Relaxed structures from a DFT study of C on Si's site at the 90° Shockley partial in Si (Fd-3m)

They can include metastable forms and reference structures, such as a clean host or a free molecule. Learned potentials proposed many of the starting structures, and made any amorphous part.

The defect in the dipole's cell (CSi575, charge -2), relaxed in r2SCAN:
576
Lattice="18.8602 -18.9094 0.0129 21.0645 18.9094 -0.0214 0 0 15.3992" pbc="T T T"
Si 19.643 -16.149 0.019
Si 21.832 -15.346 0.02
Si 15.067 -13 0.015
Si 21.739 -12.988 0.014
Si 17.289 -12.204 0.017
Si 23.924 -12.155 0.013
Si 10.549 -9.871 0.018
Si 17.258 -9.839 0.013
Si 23.896 -9.813 0.009
Si 19.483 -9.051 0.011
Si 19.513 -6.691 0.012
Si 8.265 -5.883 0.012
Si 15.064 -5.897 0.008
Si 21.74 -5.898 0.007
Si 28.336 -5.92 0.019
Si 8.192 -3.508 0.001
Si 15.172 -3.533 0.009
Si 3.676 -2.758 0.021
Si 17.441 -2.756 0.008
Si 17.753 -0.411 0.015
Si 1.081 0.396 0.029
Si 19.984 0.4 -0.004
Si 20.28 2.745 0.008
Si 34.009 2.699 0.011
Si 7.349 2.797 0.002
Si 13.759 2.895 0.018
Si 29.332 3.414 0.038
Si 22.525 3.544 0.007
Si 36.219 3.544 0.003
Si 15.972 3.6 0.008
Si 29.365 5.815 0.02
Si 16.026 5.936 0.01
Si 22.633 5.9 0.006
Si 31.605 6.638 0
Si 18.238 6.706 0.005
Si 24.875 6.674 0.009
Si 24.903 9.041 0.006
Si 18.252 9.053 0.005
Si 13.845 9.829 0.022
Si 20.462 9.846 0
Si 27.136 9.827 0.016
Si 20.42 12.202 -0.004
Si 27.11 12.204 0.003
Si 16.009 12.943 -0.016
Si 22.631 12.991 -0.004
Si 22.53 15.351 -0.008
Si 30.577 -2.87 0.149
Si 3.349 -0.397 0.08
Si 7.638 0.432 0.073
Si 13.818 12.159 0.057
Si 13.364 0.611 0.264
Si 31.119 -0.626 0.654
Si 11.149 0.619 1.257
Si 33.324 -0.61 1.657
Si 11.729 -3.428 1.81
Si 10.59 2.872 1.759
Si 16.32 -16.15 1.941
Si 18.522 -15.347 1.944
Si 18.42 -12.99 1.939
Si 25.026 -12.955 1.924
Si 13.893 -12.257 1.938
Si 20.628 -12.197 1.938
Si 13.891 -9.865 1.931
Si 20.592 -9.841 1.934
Si 27.183 -9.813 1.907
Si 16.128 -9.062 1.94
Si 29.4 -9.084 1.925
Si 9.432 -9.045 1.944
Si 22.8 -9.038 1.935
Si 29.39 -6.766 1.934
Si 16.165 -6.688 1.942
Si 22.826 -6.688 1.932
Si 9.439 -6.642 1.932
Si 18.41 -5.906 1.938
Si 25.042 -5.905 1.924
Si 11.687 -5.827 1.872
Si 25.134 -3.555 1.923
Si 18.537 -3.545 1.934
Si 33.726 -2.901 1.925
Si 20.792 -2.752 1.917
Si 27.349 -2.794 1.911
Si 14.064 -2.7 1.914
Si 21.057 -0.403 1.912
Si 27.601 -0.441 1.884
Si 23.32 0.387 1.862
Si 37.7 0.398 1.91
Si 23.636 2.732 1.917
Si 4.08 2.762 1.935
Si 16.988 2.752 1.94
Si 32.727 3.381 1.929
Si 19.214 3.543 1.937
Si 25.928 3.468 1.908
Si 6.232 3.611 1.906
Si 12.722 3.742 1.917
Si 26.001 5.848 1.918
Si 32.719 5.797 1.921
Si 19.312 5.898 1.932
Si 12.735 6.055 1.921
Si 14.958 6.738 1.933
Si 21.536 6.693 1.931
Si 8.344 6.774 1.862
Si 28.272 9.02 1.938
Si 14.952 9.066 1.943
Si 21.563 9.054 1.929
Si 17.152 9.848 1.927
Si 23.79 9.838 1.93
Si 17.111 12.192 1.924
Si 23.759 12.206 1.926
Si 19.304 12.987 1.92
Si 25.982 13.006 1.928
Si 19.183 15.337 1.902
Si 21.376 16.139 1.91
Si 21.075 18.5 1.924
Si 31.586 -6.014 2.022
Si 4.832 -3.535 1.951
Si 7.059 -2.706 1.959
Si 14.547 -0.373 2.012
Si 4.481 0.414 2.001
Si 16.764 0.399 1.965
Si 30.38 2.637 2.029
Si 28.255 6.62 1.959
Si 31.553 -3.692 2.087
Si 6.797 -0.337 2.108
Si 29.796 0.332 2.316
Si 11.249 -0.341 3.465
Si 34.243 0.332 3.674
Si 9.478 3.688 3.695
Si 26.085 -9.064 3.84
Si 12.776 -9.032 3.848
Si 12.796 -6.635 3.826
Si 24.073 -2.756 3.85
Si 10.666 -2.648 3.755
Si 24.292 -0.406 3.826
Si 36.557 -0.42 3.783
Si 1.099 0.402 3.845
Si 26.509 0.357 3.785
Si 33.981 2.699 3.828
Si 13.697 2.797 3.829
Si 22.543 3.532 3.848
Si 36.206 3.528 3.836
Si 22.644 5.894 3.85
Si 9.454 6.014 3.765
Si 24.892 6.661 3.848
Si 24.922 9.043 3.848
Si 20.41 12.194 3.848
Si 27.151 12.246 3.848
Si 22.619 12.983 3.847
Si 22.501 15.34 3.84
Si 18.093 16.142 3.837
Si 19.647 -16.148 3.869
Si 21.834 -15.342 3.871
Si 15.061 -13.015 3.859
Si 21.734 -12.991 3.863
Si 17.284 -12.215 3.862
Si 23.926 -12.19 3.859
Si 10.55 -9.875 3.864
Si 17.257 -9.85 3.86
Si 23.886 -9.847 3.857
Si 19.482 -9.06 3.859
Si 19.515 -6.7 3.858
Si 26.083 -6.736 3.852
Si 28.297 -6.032 3.855
Si 15.053 -5.871 3.865
Si 21.738 -5.902 3.857
Si 8.325 -5.806 3.865
Si 28.31 -3.727 3.865
Si 34.801 -3.613 3.878
Si 15.145 -3.497 3.871
Si 21.849 -3.549 3.853
Si 8.316 -3.39 3.855
Si 3.644 -2.768 3.865
Si 17.442 -2.746 3.868
Si 3.334 -0.406 3.871
Si 17.744 -0.4 3.924
Si 13.445 0.434 3.901
Si 20.009 0.391 3.876
Si 20.295 2.74 3.857
Si 26.995 2.683 3.878
Si 7.303 2.896 3.858
Si 15.92 3.553 3.859
Si 29.361 5.815 3.915
Si 16.002 5.905 3.859
Si 31.607 6.632 3.855
Si 18.218 6.688 3.854
Si 11.647 6.78 3.852
Si 18.238 9.04 3.851
Si 11.635 9.099 3.859
Si 13.856 9.814 3.878
Si 20.448 9.837 3.852
Si 27.156 9.852 3.856
Si 13.837 12.136 3.909
Si 16.014 12.955 3.861
Si 30.446 -2.874 4.021
Si 29.323 3.417 3.978
Si 7.712 0.605 4.125
Si 29.896 -0.623 4.527
Si 9.919 0.61 5.126
Si 27.69 -0.625 5.538
Si 10.456 2.858 5.629
Si 11.72 -3.436 5.738
Si 33.405 -0.434 5.711
Si 37.69 0.391 5.704
Si 8.359 6.755 5.716
Si 21.097 18.508 5.743
Si 16.297 -16.158 5.787
Si 18.506 -15.358 5.793
Si 18.411 -12.998 5.791
Si 25.025 -12.94 5.797
Si 13.935 -12.211 5.784
Si 20.62 -12.206 5.79
Si 20.583 -9.85 5.788
Si 13.911 -9.835 5.772
Si 27.19 -9.821 5.762
Si 9.431 -9.051 5.79
Si 16.145 -9.05 5.784
Si 22.791 -9.055 5.781
Si 29.395 -9.056 5.796
Si 9.438 -6.65 5.786
Si 16.177 -6.684 5.78
Si 22.81 -6.708 5.785
Si 29.388 -6.736 5.802
Si 31.595 -6.004 5.84
Si 18.42 -5.906 5.784
Si 25.021 -5.938 5.78
Si 11.682 -5.834 5.763
Si 4.816 -3.552 5.779
Si 18.548 -3.55 5.789
Si 25.085 -3.602 5.786
Si 27.293 -2.902 5.814
Si 20.803 -2.753 5.795
Si 33.684 -2.797 5.785
Si 7.029 -2.709 5.771
Si 14.027 -2.695 5.817
Si 21.078 -0.407 5.797
Si 4.322 0.408 5.822
Si 16.605 0.406 5.845
Si 23.311 0.397 5.782
Si 16.976 2.746 5.785
Si 23.618 2.742 5.786
Si 4.084 2.774 5.784
Si 19.21 3.537 5.776
Si 25.892 3.494 5.797
Si 32.852 3.502 5.787
Si 6.241 3.633 5.801
Si 12.668 3.597 5.761
Si 12.703 5.949 5.774
Si 19.31 5.896 5.776
Si 25.988 5.867 5.789
Si 32.781 5.876 5.776
Si 14.924 6.694 5.787
Si 21.537 6.686 5.774
Si 28.234 6.656 5.812
Si 14.936 9.033 5.802
Si 21.563 9.046 5.773
Si 28.264 9.042 5.789
Si 17.144 9.817 5.78
Si 23.789 9.829 5.771
Si 17.114 12.16 5.776
Si 23.754 12.195 5.768
Si 19.3 12.986 5.773
Si 25.975 12.991 5.77
Si 19.189 15.343 5.774
Si 21.384 16.143 5.772
Si 31.559 -3.682 5.892
Si 6.533 -0.372 5.885
Si 14.283 -0.334 5.945
Si 30.629 2.672 5.889
Si 31.22 0.364 6.169
Si 9.824 -0.369 7.312
Si 10.418 -2.68 7.596
Si 26.796 0.265 7.59
Si 34.51 0.367 7.599
Si 9.475 3.684 7.589
Si 9.446 6.009 7.645
Si 19.643 -16.149 7.719
Si 21.832 -15.345 7.72
Si 15.069 -12.998 7.716
Si 21.739 -12.987 7.715
Si 17.29 -12.203 7.718
Si 23.925 -12.155 7.714
Si 10.549 -9.87 7.718
Si 17.259 -9.838 7.714
Si 23.896 -9.813 7.71
Si 12.781 -9.055 7.699
Si 19.484 -9.05 7.714
Si 26.103 -9.026 7.688
Si 12.813 -6.671 7.676
Si 19.515 -6.69 7.714
Si 26.122 -6.686 7.708
Si 8.265 -5.883 7.71
Si 15.065 -5.897 7.706
Si 21.742 -5.897 7.713
Si 28.338 -5.923 7.725
Si 34.753 -3.629 7.711
Si 8.192 -3.508 7.698
Si 15.172 -3.533 7.705
Si 21.885 -3.542 7.732
Si 3.677 -2.758 7.72
Si 17.441 -2.756 7.705
Si 24.139 -2.756 7.74
Si 17.752 -0.411 7.714
Si 24.464 -0.418 7.653
Si 36.718 -0.413 7.663
Si 1.081 0.396 7.729
Si 19.984 0.4 7.695
Si 27.041 2.645 7.694
Si 20.28 2.745 7.707
Si 34.012 2.702 7.715
Si 7.348 2.798 7.703
Si 13.758 2.895 7.718
Si 22.525 3.543 7.707
Si 36.222 3.546 7.705
Si 15.971 3.599 7.708
Si 29.365 5.819 7.725
Si 16.026 5.936 7.71
Si 22.633 5.9 7.705
Si 31.607 6.639 7.7
Si 18.238 6.706 7.703
Si 24.875 6.674 7.707
Si 11.642 6.776 7.697
Si 24.903 9.041 7.703
Si 11.625 9.11 7.718
Si 18.252 9.053 7.705
Si 13.846 9.827 7.727
Si 20.461 9.846 7.699
Si 27.136 9.828 7.714
Si 20.421 12.202 7.697
Si 27.109 12.204 7.701
Si 16.01 12.946 7.692
Si 22.631 12.991 7.695
Si 22.531 15.352 7.693
Si 18.065 16.13 7.701
Si 28.367 -3.586 7.827
Si 3.349 -0.397 7.781
Si 7.637 0.432 7.773
Si 29.333 3.419 7.753
Si 13.82 12.156 7.755
Si 30.581 -2.862 7.854
Si 13.363 0.61 7.962
Si 31.125 -0.617 8.353
Si 11.149 0.617 8.957
Si 33.325 -0.601 9.359
Si 11.727 -3.429 9.507
Si 10.59 2.87 9.46
Si 16.324 -16.147 9.642
Si 18.526 -15.344 9.645
Si 18.423 -12.988 9.64
Si 25.03 -12.947 9.625
Si 13.893 -12.257 9.638
Si 20.63 -12.194 9.638
Si 13.89 -9.865 9.631
Si 20.595 -9.84 9.636
Si 27.186 -9.801 9.612
Si 16.126 -9.063 9.64
Si 9.432 -9.044 9.644
Si 22.803 -9.035 9.637
Si 16.161 -6.689 9.641
Si 22.823 -6.689 9.636
Si 9.439 -6.641 9.631
Si 18.404 -5.907 9.637
Si 25.036 -5.907 9.636
Si 11.686 -5.827 9.571
Si 4.835 -3.535 9.649
Si 18.517 -3.546 9.639
Si 14.061 -2.702 9.61
Si 20.763 -2.749 9.631
Si 21.051 -0.401 9.614
Si 23.315 0.391 9.565
Si 37.705 0.401 9.614
Si 23.633 2.736 9.621
Si 4.083 2.766 9.635
Si 16.987 2.752 9.638
Si 32.729 3.382 9.632
Si 19.212 3.544 9.634
Si 25.92 3.486 9.617
Si 6.234 3.617 9.607
Si 12.725 3.735 9.623
Si 32.719 5.797 9.621
Si 19.312 5.898 9.63
Si 25.998 5.861 9.622
Si 12.74 6.045 9.632
Si 14.959 6.738 9.636
Si 21.535 6.695 9.629
Si 8.347 6.783 9.566
Si 28.272 9.024 9.639
Si 14.955 9.067 9.647
Si 21.564 9.055 9.627
Si 17.156 9.846 9.629
Si 23.789 9.842 9.626
Si 17.112 12.19 9.627
Si 23.76 12.208 9.624
Si 19.305 12.987 9.623
Si 25.983 13.007 9.627
Si 19.197 15.338 9.615
Si 21.387 16.142 9.616
Si 21.079 18.503 9.627
Si 29.38 -9.019 9.663
Si 29.357 -6.674 9.692
Si 31.581 -6.011 9.712
Si 25.203 -3.567 9.687
Si 33.666 -2.896 9.664
Si 7.061 -2.705 9.657
Si 27.636 -0.533 9.652
Si 14.546 -0.376 9.709
Si 4.483 0.417 9.701
Si 16.762 0.399 9.662
Si 30.385 2.632 9.736
Si 28.253 6.626 9.661
Si 31.471 -3.696 9.826
Si 6.797 -0.337 9.808
Si 27.483 -2.933 9.939
Si 29.809 0.322 10.028
Si 11.249 -0.343 11.165
Si 34.242 0.337 11.373
Si 9.479 3.689 11.394
Si 12.773 -9.033 11.548
Si 26.127 -8.999 11.54
Si 12.793 -6.636 11.526
Si 24.056 -2.764 11.55
Si 10.667 -2.649 11.454
Si 24.289 -0.41 11.523
Si 36.556 -0.416 11.482
Si 1.105 0.408 11.546
Si 26.502 0.368 11.473
Si 33.984 2.702 11.528
Si 13.702 2.786 11.529
Si 22.535 3.54 11.546
Si 36.208 3.53 11.536
Si 22.642 5.9 11.549
Si 9.455 6.014 11.465
Si 24.886 6.678 11.545
Si 24.919 9.054 11.547
Si 20.413 12.193 11.548
Si 27.152 12.249 11.548
Si 22.622 12.983 11.547
Si 22.513 15.34 11.541
Si 18.087 16.145 11.536
Si 19.655 -16.139 11.569
Si 21.843 -15.329 11.571
Si 15.06 -13.014 11.559
Si 21.748 -12.973 11.563
Si 17.284 -12.215 11.562
Si 23.943 -12.16 11.558
Si 10.549 -9.875 11.564
Si 17.255 -9.851 11.56
Si 23.918 -9.805 11.557
Si 19.479 -9.061 11.559
Si 19.508 -6.702 11.558
Si 26.148 -6.648 11.553
Si 15.049 -5.872 11.565
Si 21.728 -5.903 11.556
Si 8.326 -5.805 11.565
Si 28.3 -5.667 11.565
C 28.316 -3.71 11.579
Si 21.833 -3.551 11.553
Si 34.793 -3.613 11.577
Si 15.132 -3.498 11.571
Si 8.317 -3.39 11.555
Si 3.652 -2.766 11.565
Si 17.421 -2.745 11.567
Si 3.337 -0.404 11.571
Si 17.737 -0.399 11.623
Si 13.447 0.426 11.601
Si 20 0.395 11.573
Si 20.29 2.744 11.556
Si 26.99 2.692 11.574
Si 7.304 2.897 11.557
Si 15.921 3.551 11.559
Si 29.359 5.816 11.615
Si 16.005 5.904 11.559
Si 31.605 6.632 11.555
Si 18.221 6.686 11.553
Si 11.645 6.787 11.552
Si 18.243 9.037 11.55
Si 11.632 9.11 11.559
Si 13.855 9.822 11.577
Si 20.452 9.836 11.552
Si 27.156 9.856 11.556
Si 13.827 12.145 11.608
Si 16.008 12.954 11.56
Si 30.132 -3.002 11.705
Si 29.319 3.417 11.676
Si 7.712 0.606 11.824
Si 29.867 -0.677 12.209
Si 9.919 0.609 12.824
Si 27.417 -3.007 13.193
Si 27.674 -0.669 13.186
Si 10.457 2.856 13.327
Si 25.156 -3.618 13.423
Si 11.718 -3.437 13.44
Si 33.619 -2.801 13.442
Si 33.394 -0.437 13.402
Si 37.69 0.393 13.402
Si 8.361 6.763 13.412
Si 21.099 18.51 13.441
Si 16.299 -16.156 13.486
Si 18.508 -15.356 13.492
Si 18.412 -12.997 13.49
Si 25.028 -12.933 13.495
Si 13.93 -12.216 13.484
Si 20.622 -12.204 13.488
Si 13.907 -9.839 13.472
Si 20.585 -9.85 13.485
Si 27.194 -9.811 13.457
Si 16.141 -9.053 13.483
Si 22.793 -9.053 13.479
Si 9.431 -9.049 13.49
Si 29.378 -8.997 13.461
Si 16.172 -6.687 13.48
Si 22.803 -6.71 13.48
Si 29.36 -6.652 13.453
Si 9.438 -6.649 13.487
Si 31.588 -5.999 13.546
Si 18.413 -5.908 13.483
Si 25.013 -5.942 13.468
Si 11.681 -5.834 13.464
Si 31.468 -3.682 13.539
Si 4.82 -3.551 13.481
Si 18.528 -3.552 13.483
Si 20.774 -2.751 13.481
Si 7.031 -2.708 13.472
Si 14.024 -2.697 13.521
Si 21.068 -0.405 13.491
Si 4.324 0.411 13.522
Si 16.603 0.406 13.546
Si 23.3 0.403 13.47
Si 16.976 2.745 13.485
Si 23.612 2.748 13.48
Si 4.086 2.777 13.483
Si 19.209 3.538 13.478
Si 25.88 3.52 13.478
Si 32.844 3.491 13.484
Si 6.243 3.639 13.5
Si 12.671 3.589 13.455
Si 12.708 5.939 13.461
Si 19.311 5.896 13.477
Si 25.983 5.885 13.481
Si 32.774 5.868 13.475
Si 14.925 6.695 13.484
Si 21.537 6.687 13.475
Si 28.233 6.66 13.51
Si 14.938 9.036 13.497
Si 21.564 9.047 13.474
Si 28.264 9.045 13.488
Si 17.147 9.815 13.476
Si 23.79 9.831 13.474
Si 17.114 12.157 13.47
Si 23.755 12.197 13.469
Si 19.301 12.986 13.47
Si 25.976 12.992 13.471
Si 19.199 15.344 13.463
Si 21.391 16.145 13.466
Si 6.534 -0.371 13.584
Si 14.283 -0.336 13.647
Si 30.622 2.645 13.576
Si 31.198 0.322 13.853
Si 9.824 -0.369 15.012
Si 26.769 0.285 15.224
Si 28.363 -3.58 15.331
Si 10.418 -2.679 15.299
Si 24.451 -0.417 15.334
Si 34.5 0.363 15.294
Si 27.034 2.658 15.35
Si 9.475 3.683 15.286
Si 9.446 6.009 15.339
Si 12.78 -9.056 15.399
Si 26.103 -9.027 15.384
Si 12.813 -6.672 15.377
Si 26.121 -6.687 15.395
Si 34.747 -3.634 15.356
Si 21.885 -3.544 15.387
Si 24.14 -2.759 15.362
Si 36.711 -0.413 15.357
Si 11.643 6.774 15.37
Si 11.626 9.107 15.367
Si 18.058 16.129 15.372
